Relaxed structures from a DFT study of these cases:
- B in place of one Ti atom 1.0 Å below the Si-terminated C54-TiSi2(111) surface; axes a < b < c
- B in place of one Ti atom 1.8 Å below the Si-terminated C54-TiSi2(111) surface; axes a < b < c
- B in place of one Ti atom 4.7 Å below the Si-terminated C54-TiSi2(111) surface; axes a < b < c

They can include metastable forms, forms that only their symmetry keeps from distorting, and reference structures, such as a clean host or a free molecule. Many lattices were held, and may come from another functional. Learned potentials proposed many of the starting structures, and made any amorphous part.

A slab (1 B, 36 Si and 17 Ti atoms), relaxed in rev-vdW-DF2 with the first 15 atoms held:
54
Lattice="7.6399 0 0 -3.5942 8.9087 0 0 0 24.4" pbc="T T F"
Si 1.923 2.756 5.5
Si -1.822 5.725 5.5
Si 2.073 8.695 5.5
Si 4.988 2.775 6.434
Si 1.243 5.744 6.434
Si -2.502 8.714 6.434
Ti 3.425 0.784 6.756
Ti -0.319 3.754 6.756
Ti 3.576 6.724 6.756
Ti 6.49 0.804 7.689
Ti 2.746 3.773 7.689
Ti -0.999 6.743 7.689
Si 1.183 1.783 8.011
Si 5.079 4.752 8.011
Si 1.334 7.722 8.011
Si 4.26 1.826 8.927
Si 0.511 4.8 8.922
Si 4.409 7.771 8.929
Si -1.105 2.862 9.203
Si 2.785 5.832 9.202
Si -0.949 8.804 9.225
Si 1.944 2.852 10.138
Si -1.807 5.843 10.142
Si 2.103 8.789 10.137
Ti 0.391 0.86 10.526
Ti 4.274 3.839 10.488
Ti 0.533 6.804 10.493
Ti -0.299 3.879 11.399
Ti 3.585 6.861 11.403
Ti 3.417 0.897 11.462
Si 5.79 1.815 11.698
Si 2.045 4.818 11.702
Si -1.722 7.804 11.772
Si 1.211 1.959 12.689
Si 5.105 4.919 12.656
Si 1.409 7.842 12.672
Si 3.514 2.959 12.971
Si -0.219 5.91 12.998
Si 3.656 8.893 13.067
Si -1.194 3.129 13.606
Si 2.833 5.978 13.704
Si -0.775 8.755 13.892
Ti 5.013 1.011 14.221
Ti 1.312 3.957 14.32
Ti -2.438 6.822 14.34
B 0.915 1.837 14.868
Ti 4.454 3.945 15.136
Ti 0.696 6.959 15.14
Si 3.04 8.172 15.385
Si 2.878 2 15.533
Si -0.851 5.048 15.555
Si -0.799 2.55 15.843
Si 1.316 0.076 15.867
Si 2.849 5.732 16.037

A slab (1 B, 36 Si and 17 Ti atoms), relaxed in rev-vdW-DF2 with the first 15 atoms held:
54
Lattice="7.6399 0 0 -3.5942 8.9087 0 0 0 24.4" pbc="T T F"
Si 1.923 2.756 5.5
Si -1.822 5.725 5.5
Si 2.073 8.695 5.5
Si 4.988 2.775 6.434
Si 1.243 5.744 6.434
Si -2.502 8.714 6.434
Ti 3.425 0.784 6.756
Ti -0.319 3.754 6.756
Ti 3.576 6.724 6.756
Ti 6.49 0.804 7.689
Ti 2.746 3.773 7.689
Ti -0.999 6.743 7.689
Si 1.183 1.783 8.011
Si 5.079 4.752 8.011
Si 1.334 7.722 8.011
Si 4.262 1.824 8.932
Si 0.506 4.793 8.925
Si 4.405 7.77 8.929
Si -1.106 2.859 9.215
Si 2.78 5.834 9.197
Si -0.956 8.805 9.223
Si 1.949 2.855 10.123
Si -1.812 5.837 10.15
Si 2.09 8.81 10.154
Ti 0.385 0.868 10.504
Ti 4.28 3.836 10.495
Ti 0.522 6.804 10.481
Ti -0.313 3.874 11.419
Ti 3.585 6.848 11.398
Ti 3.427 0.898 11.461
Si 2.032 4.812 11.678
Si 5.808 1.842 11.774
Si -1.727 7.811 11.771
Si 1.227 1.963 12.642
Si 5.117 4.877 12.686
Si 1.385 7.831 12.665
Si 3.522 2.955 12.968
Si -0.249 5.916 12.968
Si 3.656 8.879 13.032
Si 2.818 5.955 13.665
Si -1.076 3.035 13.883
Si -0.846 8.761 13.93
Ti 4.96 0.98 14.203
Ti 1.321 4.003 14.283
Ti -2.511 6.873 14.346
B 0.808 1.87 14.732
Ti 0.658 6.926 15.117
Ti 4.402 3.93 15.154
Si 2.953 8.192 15.325
Si -0.921 5.022 15.411
Si 2.771 2 15.505
Si 1.199 0.179 15.976
Si 6.81 1.752 16.045
Si 2.831 5.764 16.006

A slab (1 B, 36 Si and 17 Ti atoms), relaxed in rev-vdW-DF2 with the first 15 atoms held:
54
Lattice="7.6399 0 0 -3.5942 8.9087 0 0 0 24.4" pbc="T T F"
Si 1.923 2.756 5.5
Si -1.822 5.725 5.5
Si 2.073 8.695 5.5
Si 4.988 2.775 6.434
Si 1.243 5.744 6.434
Si -2.502 8.714 6.434
Ti 3.425 0.784 6.756
Ti -0.319 3.754 6.756
Ti 3.576 6.724 6.756
Ti 6.49 0.804 7.689
Ti 2.746 3.773 7.689
Ti -0.999 6.743 7.689
Si 1.183 1.783 8.011
Si 5.079 4.752 8.011
Si 1.334 7.722 8.011
Si 4.267 1.827 8.925
Si 0.515 4.792 8.923
Si 4.403 7.775 8.932
Si -1.102 2.856 9.215
Si 2.788 5.839 9.206
Si -0.953 8.812 9.206
Si 1.945 2.861 10.125
Si -1.792 5.805 10.128
Si 2.09 8.819 10.162
Ti 0.389 0.862 10.546
Ti 4.276 3.837 10.487
Ti 0.532 6.797 10.488
Ti 3.441 0.908 11.449
Ti -0.316 3.873 11.42
Ti 3.584 6.848 11.423
Si 2.038 4.817 11.687
Si -1.734 7.77 11.65
Si 5.797 1.859 11.775
Si 1.274 2.039 12.596
Si 5.123 4.882 12.653
Si 1.444 7.802 12.681
Si 3.523 2.952 12.991
Si -0.221 5.868 12.971
Si 7.28 0.001 13.076
Si -0.749 8.625 13.65
Si 2.838 5.939 13.755
Si -1.2 3.066 13.948
Ti 4.933 0.954 14.251
Ti 1.299 3.976 14.292
Ti -2.455 6.834 14.307
Si 0.493 1.8 15.051
Ti 4.368 4.038 15.122
Ti 0.613 6.872 15.143
B -3.005 8.786 15.117
Si -0.946 4.938 15.516
Si 2.837 8.008 15.523
Si 2.921 2.132 15.664
Si -0.995 8.686 16.042
Si 2.737 5.641 16.127

A slab (1 B, 36 Si and 17 Ti atoms), relaxed in rev-vdW-DF2 with the first 15 atoms held:
54
Lattice="7.6399 0 0 -3.5942 8.9087 0 0 0 24.4" pbc="T T F"
Si 1.923 2.756 5.5
Si -1.822 5.725 5.5
Si 2.073 8.695 5.5
Si 4.988 2.775 6.434
Si 1.243 5.744 6.434
Si -2.502 8.714 6.434
Ti 3.425 0.784 6.756
Ti -0.319 3.754 6.756
Ti 3.576 6.724 6.756
Ti 6.49 0.804 7.689
Ti 2.746 3.773 7.689
Ti -0.999 6.743 7.689
Si 1.183 1.783 8.011
Si 5.079 4.752 8.011
Si 1.334 7.722 8.011
Si 4.263 1.83 8.929
Si 0.512 4.801 8.936
Si 4.414 7.764 8.931
Si -1.096 2.849 9.226
Si 2.794 5.829 9.22
Si -0.954 8.795 9.21
Si 1.937 2.86 10.13
Si -1.791 5.83 10.138
Si 2.102 8.798 10.126
Ti 0.394 0.846 10.537
Ti 4.288 3.839 10.511
Ti 0.555 6.81 10.53
Ti 3.43 0.911 11.39
Ti -0.319 3.86 11.442
Ti 3.584 6.879 11.43
Si 5.785 1.815 11.689
Si 2.046 4.818 11.745
Si -1.69 7.754 11.747
Si 1.264 1.899 12.715
Si 5.17 4.904 12.705
Si 1.386 8.023 12.771
Si 3.463 3.046 12.9
Si -0.185 5.923 12.994
Si 3.771 8.857 13.075
Si -0.8 8.873 13.741
Si -1.118 2.919 13.808
Si 2.816 5.965 13.751
Ti 1.306 3.888 14.338
Ti -2.418 6.91 14.328
Si 5.783 0.131 15.065
B 5.097 2.002 15.121
Ti 4.452 4.108 15.126
Ti 0.654 1.06 15.194
Ti 0.729 6.942 15.158
Si 2.997 2.05 15.36
Si -0.887 5.141 15.504
Si 2.85 5.856 16.063
Si -1.023 8.538 16.113
Si -0.926 2.885 16.266

A slab (1 B, 36 Si and 17 Ti atoms), relaxed in rev-vdW-DF2 with the first 15 atoms held:
54
Lattice="7.6399 0 0 -3.5942 8.9087 0 0 0 24.4" pbc="T T F"
Si 1.923 2.756 5.5
Si -1.822 5.725 5.5
Si 2.073 8.695 5.5
Si 4.988 2.775 6.434
Si 1.243 5.744 6.434
Si -2.502 8.714 6.434
Ti 3.425 0.784 6.756
Ti -0.319 3.754 6.756
Ti 3.576 6.724 6.756
Ti 6.49 0.804 7.689
Ti 2.746 3.773 7.689
Ti -0.999 6.743 7.689
Si 1.183 1.783 8.011
Si 5.079 4.752 8.011
Si 1.334 7.722 8.011
Si 4.256 1.832 8.912
Si 0.506 4.809 8.929
Si 4.434 7.764 8.926
Si -1.093 2.871 9.195
Si 2.789 5.843 9.193
Si -0.937 8.799 9.24
Si 1.937 2.841 10.135
Si 2.112 8.764 10.143
Si -1.802 5.844 10.165
Ti 0.393 0.845 10.512
Ti 4.269 3.853 10.465
Ti 0.527 6.82 10.511
Ti -0.322 3.807 11.447
Ti 3.592 6.859 11.411
Ti 3.467 0.927 11.478
Si 5.767 1.853 11.56
Si 1.967 4.88 11.618
Si -1.673 7.788 11.822
Si 1.225 1.868 12.704
Si 5.193 4.82 12.698
Si 3.321 3.174 12.778
Si 1.415 7.788 12.782
Si -0.232 5.853 12.972
Si 3.748 8.839 13.012
B 4.315 1.74 13.721
Si 2.854 5.873 13.701
Si 6.432 2.478 13.819
Si -0.571 8.877 13.86
Ti 1.278 3.859 14.33
Ti -2.451 6.866 14.337
Ti 4.449 3.722 15.019
Ti 0.566 0.937 15.152
Ti 0.684 6.843 15.157
Si -0.96 4.998 15.395
Si 2.934 7.975 15.447
Si 3.001 1.827 15.575
Si 2.923 5.571 16.017
Si -0.817 2.8 16.173
Si -1.083 8.414 16.153

A slab (1 B, 36 Si and 17 Ti atoms), relaxed in rev-vdW-DF2 with the first 15 atoms held:
54
Lattice="7.6399 0 0 -3.5942 8.9087 0 0 0 24.4" pbc="T T F"
Si 1.923 2.756 5.5
Si -1.822 5.725 5.5
Si 2.073 8.695 5.5
Si 4.988 2.775 6.434
Si 1.243 5.744 6.434
Si -2.502 8.714 6.434
Ti 3.425 0.784 6.756
Ti -0.319 3.754 6.756
Ti 3.576 6.724 6.756
Ti 6.49 0.804 7.689
Ti 2.746 3.773 7.689
Ti -0.999 6.743 7.689
Si 1.183 1.783 8.011
Si 5.079 4.752 8.011
Si 1.334 7.722 8.011
Si 4.261 1.836 8.923
Si 0.512 4.798 8.932
Si 4.416 7.759 8.934
Si -1.103 2.866 9.211
Si 2.796 5.834 9.229
Si -0.948 8.792 9.207
Si 1.952 2.871 10.132
Si -1.808 5.838 10.148
Si 2.102 8.773 10.128
Ti 0.403 0.872 10.499
Ti 4.286 3.84 10.518
Ti 0.544 6.791 10.527
Ti 3.434 0.901 11.392
Ti -0.328 3.873 11.444
Ti 3.574 6.853 11.469
Si 5.774 1.831 11.635
Si 2.021 4.813 11.736
Si -1.722 7.779 11.755
Si 1.349 2.011 12.681
Si 5.172 4.877 12.716
Si 1.218 7.974 12.704
Si 7.393 0.214 12.822
Si 3.616 2.901 13.031
Si -0.19 5.881 13.029
Si 6.527 2.741 13.776
Si 2.909 5.712 13.797
Si -0.837 8.905 13.765
B 2.837 7.793 13.97
Ti -2.515 6.901 14.327
Ti 1.235 3.923 14.386
Ti 0.775 7.067 15.098
Ti 0.439 0.937 15.152
Ti 4.448 3.95 15.176
Si 2.822 2.024 15.498
Si -0.895 5.196 15.512
Si 3.07 7.915 16.043
Si -0.917 2.9 16.124
Si -1.043 8.602 16.1
Si 2.758 5.517 16.199

A slab (1 B, 36 Si and 17 Ti atoms), relaxed in rev-vdW-DF2 with the first 15 atoms held:
54
Lattice="7.6399 0 0 -3.5942 8.9087 0 0 0 24.4" pbc="T T F"
Si 1.923 2.756 5.5
Si -1.822 5.725 5.5
Si 2.073 8.695 5.5
Si 4.988 2.775 6.434
Si 1.243 5.744 6.434
Si -2.502 8.714 6.434
Ti 3.425 0.784 6.756
Ti -0.319 3.754 6.756
Ti 3.576 6.724 6.756
Ti 6.49 0.804 7.689
Ti 2.746 3.773 7.689
Ti -0.999 6.743 7.689
Si 1.183 1.783 8.011
Si 5.079 4.752 8.011
Si 1.334 7.722 8.011
Si 4.245 1.856 8.896
Si 0.544 4.783 8.923
Si 4.453 7.789 8.91
Si -1.107 2.88 9.211
Si 2.831 5.834 9.216
Si -0.883 8.828 9.346
Si 1.924 2.872 10.12
Si -1.801 5.836 10.129
Si 2.119 8.751 10.085
Ti 0.319 0.893 10.481
Ti 0.573 6.781 10.491
Ti 4.289 3.801 10.586
Ti -0.298 3.939 11.415
Ti 3.641 6.888 11.408
Si -1.63 7.899 11.581
Si 5.852 1.84 11.711
Si 2.074 4.842 11.739
B 4.026 1.548 12.408
Si 1.21 2.018 12.675
Si 5.211 5.005 12.729
Si 1.514 7.824 12.708
Si 7.317 0.036 12.985
Si -0.176 5.985 12.976
Si 3.496 3.279 13.169
Si 2.83 0.169 13.476
Si -0.987 3.06 13.743
Si 2.925 6.05 13.779
Ti -2.335 7.08 14.341
Ti 5.094 1.097 14.39
Ti 1.345 4.036 14.375
Ti 0.636 1.158 15.071
Ti 0.765 7.113 15.064
Ti 4.514 4.199 15.266
Si -0.801 5.243 15.515
Si 3.07 8.216 15.508
Si 2.899 2.351 15.654
Si -0.792 8.903 15.872
Si -0.955 2.896 16.097
Si 2.863 5.895 16.15

A slab (1 B, 36 Si and 17 Ti atoms), relaxed in rev-vdW-DF2 with the first 15 atoms held:
54
Lattice="7.6399 0 0 -3.5942 8.9087 0 0 0 24.4" pbc="T T F"
Si 1.923 2.756 5.5
Si -1.822 5.725 5.5
Si 2.073 8.695 5.5
Si 4.988 2.775 6.434
Si 1.243 5.744 6.434
Si -2.502 8.714 6.434
Ti 3.425 0.784 6.756
Ti -0.319 3.754 6.756
Ti 3.576 6.724 6.756
Ti 6.49 0.804 7.689
Ti 2.746 3.773 7.689
Ti -0.999 6.743 7.689
Si 1.183 1.783 8.011
Si 5.079 4.752 8.011
Si 1.334 7.722 8.011
Si 4.314 1.865 8.878
Si 0.51 4.814 8.897
Si 4.456 7.807 8.925
Si -1.089 2.877 9.199
Si 2.783 5.859 9.198
Si -0.783 8.829 9.391
Si 1.88 2.932 10.075
Si -1.809 5.851 10.128
Si 2.076 8.765 10.147
Ti 0.329 0.899 10.49
Ti 4.277 3.868 10.458
Ti 0.547 6.765 10.499
B 2.345 1.212 11.32
Ti -0.322 3.899 11.394
Ti 3.621 6.834 11.406
Si 5.671 1.842 11.678
Si 2.064 4.767 11.745
Si -1.632 7.892 11.695
Si 3.504 2.492 12.647
Si 0.962 1.942 12.718
Si 5.121 4.89 12.672
Si 1.392 7.807 12.697
Si -0.249 5.885 12.992
Si 3.605 8.826 12.97
Si -1.157 3.013 13.696
Si 2.826 5.884 13.726
Si -0.796 8.817 13.788
Ti 1.238 3.913 14.34
Ti -2.472 6.914 14.303
Ti 5.065 0.943 14.375
Ti 4.342 3.925 15.013
Ti 0.47 0.956 15.083
Ti 0.617 6.928 15.149
Si 2.792 1.971 15.256
Si -1.001 5.051 15.482
Si 2.944 7.971 15.502
Si 6.514 2.718 16.043
Si 2.758 5.625 16.069
Si -1.085 8.567 16.168

A slab (1 B, 36 Si and 17 Ti atoms), relaxed in rev-vdW-DF2 with the first 15 atoms held:
54
Lattice="7.6399 0 0 -3.5942 8.9087 0 0 0 24.4" pbc="T T F"
Si 1.923 2.756 5.5
Si -1.822 5.725 5.5
Si 2.073 8.695 5.5
Si 4.988 2.775 6.434
Si 1.243 5.744 6.434
Si -2.502 8.714 6.434
Ti 3.425 0.784 6.756
Ti -0.319 3.754 6.756
Ti 3.576 6.724 6.756
Ti 6.49 0.804 7.689
Ti 2.746 3.773 7.689
Ti -0.999 6.743 7.689
Si 1.183 1.783 8.011
Si 5.079 4.752 8.011
Si 1.334 7.722 8.011
Si 4.272 1.843 8.925
Si 0.542 4.796 8.935
Si 4.449 7.792 8.911
Si -1.102 2.889 9.229
Si 2.819 5.858 9.215
Si -0.909 8.834 9.335
Si 1.93 2.88 9.931
Si -1.791 5.842 10.149
Si 2.098 8.793 10.136
Ti 0.34 0.874 10.486
Ti 0.556 6.81 10.493
Ti 4.256 3.843 10.565
Ti -0.219 3.899 11.437
Ti 3.691 6.896 11.41
Si -1.594 7.952 11.643
Si 5.723 1.861 11.729
Si 2.016 5.141 11.805
B 2.172 3.163 11.906
Si 5.197 4.953 12.722
Si 1.368 7.91 12.681
Si 1.127 1.705 12.805
Si 3.825 2.858 13.028
Si -0.202 5.96 12.993
Si 3.603 8.806 13.043
Si 2.805 0.099 13.708
Si -0.977 2.973 13.746
Si 2.987 6.002 13.827
Ti 1.373 3.965 14.241
Ti 5.105 0.995 14.427
Ti -2.347 6.984 14.381
Ti 0.532 1.019 15.137
Ti 0.693 6.989 15.132
Ti 4.45 4.063 15.165
Si 2.847 2.16 15.496
Si -0.843 5.079 15.49
Si 3.013 8.016 15.54
Si -1.058 2.754 16.108
Si -0.898 8.728 16.093
Si 2.731 5.655 16.166
